Relaxed crystal structures

Ag3ZnF6 (P21/c), relaxed in r2SCAN+rVV10:
{"group": "P2_1/c", "cell": {"a": 5.386, "b": 5.7, "c": 9.905, "beta": 119.26}, "sites": [["Ag", "2a", 0, 0, 0], ["Ag", "4e", 0.273, 0.0648, 0.757], ["Zn", "2d", 0.5, 0, 0.5], ["F", "4e", 0.1851, 0.0325, 0.2873], ["F", "4e", 0.2542, 0.6935, 0.0643], ["F", "4e", 0.3768, 0.1999, 0.0614]]}

Ag3CdF6 (P21/c), relaxed in r2SCAN+rVV10:
{"group": "P2_1/c", "cell": {"a": 5.481, "b": 5.966, "c": 10.5, "beta": 123.07}, "sites": [["Ag", "2a", 0, 0, 0], ["Ag", "4e", 0.2211, 0.0755, 0.7494], ["Cd", "2d", 0.5, 0, 0.5], ["F", "4e", 0.0953, 0.2011, 0.4259], ["F", "4e", 0.2382, 0.685, 0.4267], ["F", "4e", 0.4001, 0.0599, 0.2718]]}

Na3CrF6 (P21/c), relaxed in r2SCAN+rVV10:
{"group": "P2_1/c", "cell": {"a": 5.392, "b": 5.673, "c": 9.419, "beta": 124.24}, "sites": [["Na", "2a", 0, 0, 0], ["Na", "4e", 0.2245, 0.0643, 0.7453], ["Cr", "2d", 0.5, 0, 0.5], ["F", "4e", 0.1577, 0.1781, 0.4457], ["F", "4e", 0.2601, 0.7202, 0.4278], ["F", "4e", 0.3935, 0.0552, 0.272]]}

Na3CrF6 (P21/c), relaxed in r2SCAN:
{"group": "P2_1/c", "cell": {"a": 5.428, "b": 5.695, "c": 9.493, "beta": 124.29}, "sites": [["Na", "2a", 0, 0, 0], ["Na", "4e", 0.2248, 0.0622, 0.7446], ["Cr", "2d", 0.5, 0, 0.5], ["F", "4e", 0.1603, 0.1783, 0.4467], ["F", "4e", 0.2594, 0.7218, 0.4274], ["F", "4e", 0.3932, 0.0558, 0.2732]]}

Na3CuF6 (P21/c), relaxed in r2SCAN+rVV10:
{"group": "P2_1/c", "cell": {"a": 5.365, "b": 5.652, "c": 9.376, "beta": 124.4}, "sites": [["Na", "2a", 0, 0, 0], ["Na", "4e", 0.225, 0.066, 0.746], ["Cu", "2d", 0.5, 0, 0.5], ["F", "4e", 0.1604, 0.1774, 0.4462], ["F", "4e", 0.2623, 0.7216, 0.4294], ["F", "4e", 0.3927, 0.0526, 0.273]]}

Na3NiF6 (P21/c), relaxed in r2SCAN+rVV10:
{"group": "P2_1/c", "cell": {"a": 5.381, "b": 5.664, "c": 9.379, "beta": 124.29}, "sites": [["Na", "2a", 0, 0, 0], ["Na", "4e", 0.2237, 0.0663, 0.7462], ["Ni", "2d", 0.5, 0, 0.5], ["F", "4e", 0.1588, 0.1787, 0.4443], ["F", "4e", 0.2599, 0.7217, 0.4289], ["F", "4e", 0.3947, 0.054, 0.2722]]}

Na3NiF6 (P21/c), relaxed in r2SCAN:
{"group": "P2_1/c", "cell": {"a": 5.417, "b": 5.687, "c": 9.455, "beta": 124.36}, "sites": [["Na", "2a", 0, 0, 0], ["Na", "4e", 0.2239, 0.0639, 0.7456], ["Ni", "2d", 0.5, 0, 0.5], ["F", "4e", 0.1616, 0.1793, 0.4451], ["F", "4e", 0.2585, 0.7236, 0.4283], ["F", "4e", 0.3946, 0.0549, 0.2735]]}

Na3YF6 (P21/c), relaxed in r2SCAN+rVV10:
{"group": "P2_1/c", "cell": {"a": 5.677, "b": 5.867, "c": 9.836, "beta": 122.95}, "sites": [["Na", "2a", 0, 0, 0], ["Na", "4e", 0.2139, 0.0576, 0.7315], ["Y", "2d", 0.5, 0, 0.5], ["F", "4e", 0.1272, 0.1789, 0.4453], ["F", "4e", 0.2294, 0.7014, 0.4086], ["F", "4e", 0.4016, 0.0858, 0.2594]]}
